Relaxed surfaces of KLiSb2O6 (R3)

Miller indices refer to the conventional cell with roughly a = 5.4 Å, c = 13.7 Å. A slab's termination, or an adsorbate's site, needn't be the most stable one. Unless it was free, the lattice is the bulk crystal's, which may come from another functional.

A (11-20) slab (4 K, 4 Li, 24 O and 8 Sb atoms), relaxed in r2SCAN+rVV10 with the first 16 atoms held:
40
Lattice="5.4793 0 0 0.1657 7.6883 0 0 0 26.0266" pbc="T T F"
O 3.041 5.893 11.059
Sb 2.924 0.127 11.573
Li 0.716 2.388 11.573
Sb 3.046 3.998 11.573
K 0.336 5.912 11.573
O 2.868 2.053 11.817
O 1.47 4.077 12.75
O 4.532 7.574 12.851
O 4.119 4.333 13.183
O 1.969 7.444 13.176
O 0.218 2.049 13.757
Sb 0.223 0.154 14.271
K 2.993 2.068 14.271
Sb 0.267 3.971 14.271
Li 3.538 6.232 14.271
O 0.212 5.897 14.515
K 2.959 1.909 7.639
O 4.163 4.157 7.723
O 1.964 7.292 7.984
O 0.272 1.98 8.335
Li 3.314 5.9 8.546
Sb 5.541 3.907 8.952
Sb 0.352 0.119 9.052
O 5.38 5.92 9.119
O 4.038 0.449 9.901
O 1.82 3.758 9.871
O 1.174 0.501 10.741
O 4.727 3.564 10.669
O 4.275 0.455 15.54
O 1.63 3.628 15.589
O 1.325 0.485 15.903
O 4.63 3.54 15.926
O 3.075 5.916 16.13
Li 0.772 2.204 16.653
Sb 2.989 0.106 16.903
Sb 3.009 4.063 16.879
O 2.766 2.065 17.311
O 2.44 4.518 18.563
O 3.683 7.315 18.596
K 0.497 6.114 19.108

A (11-20) slab (6 K, 6 Li, 36 O and 12 Sb atoms), relaxed in r2SCAN+rVV10 with the first 24 atoms held:
60
Lattice="5.4793 0 0 0.1657 7.6883 0 0 0 31.4224" pbc="T T F"
O 1.47 4.077 12.75
O 4.532 7.574 12.851
O 4.119 4.333 13.183
O 1.969 7.444 13.176
O 0.218 2.049 13.757
Sb 0.223 0.154 14.271
K 2.993 2.068 14.271
Sb 0.267 3.971 14.271
Li 3.538 6.232 14.271
O 0.212 5.897 14.515
O 4.126 0.233 15.448
O 1.709 3.73 15.549
O 1.297 0.489 15.881
O 4.626 3.6 15.874
O 3.041 5.893 16.455
Sb 2.924 0.127 16.969
Li 0.716 2.388 16.969
Sb 3.046 3.998 16.969
K 0.336 5.912 16.969
O 2.868 2.053 17.212
O 1.47 4.077 18.146
O 4.532 7.574 18.247
O 4.119 4.333 18.579
O 1.969 7.444 18.572
K 2.974 1.859 7.595
O 4.203 4.101 7.708
O 1.977 7.227 7.991
O 0.316 1.938 8.34
Li 3.272 5.79 8.569
Sb 0.36 0.072 9.044
Sb 5.551 3.864 8.968
O 5.338 5.898 9.142
O 1.872 3.832 9.783
O 4.053 0.495 9.895
O 1.169 0.453 10.737
O 4.73 3.503 10.68
O 3.052 5.888 11.034
Sb 2.952 0.143 11.52
Sb 3.019 3.977 11.539
K 0.319 5.872 11.615
O 2.76 2.069 11.825
Li 0.638 2.191 11.762
O 0.244 2.051 19.154
Li 3.48 6.073 19.579
Sb 0.247 0.127 19.697
K 3.004 2.059 19.652
Sb 0.25 3.994 19.701
O 0.175 5.906 20.046
O 4.382 0.559 21.028
O 1.639 3.628 20.987
O 1.407 0.488 21.266
O 4.617 3.542 21.324
O 3.107 5.921 21.509
Li 0.765 2.172 22.026
Sb 3.037 0.107 22.298
Sb 3 4.065 22.291
O 2.769 2.07 22.734
O 2.391 4.542 23.952
O 3.684 7.302 24.002
K 0.591 6.247 24.541
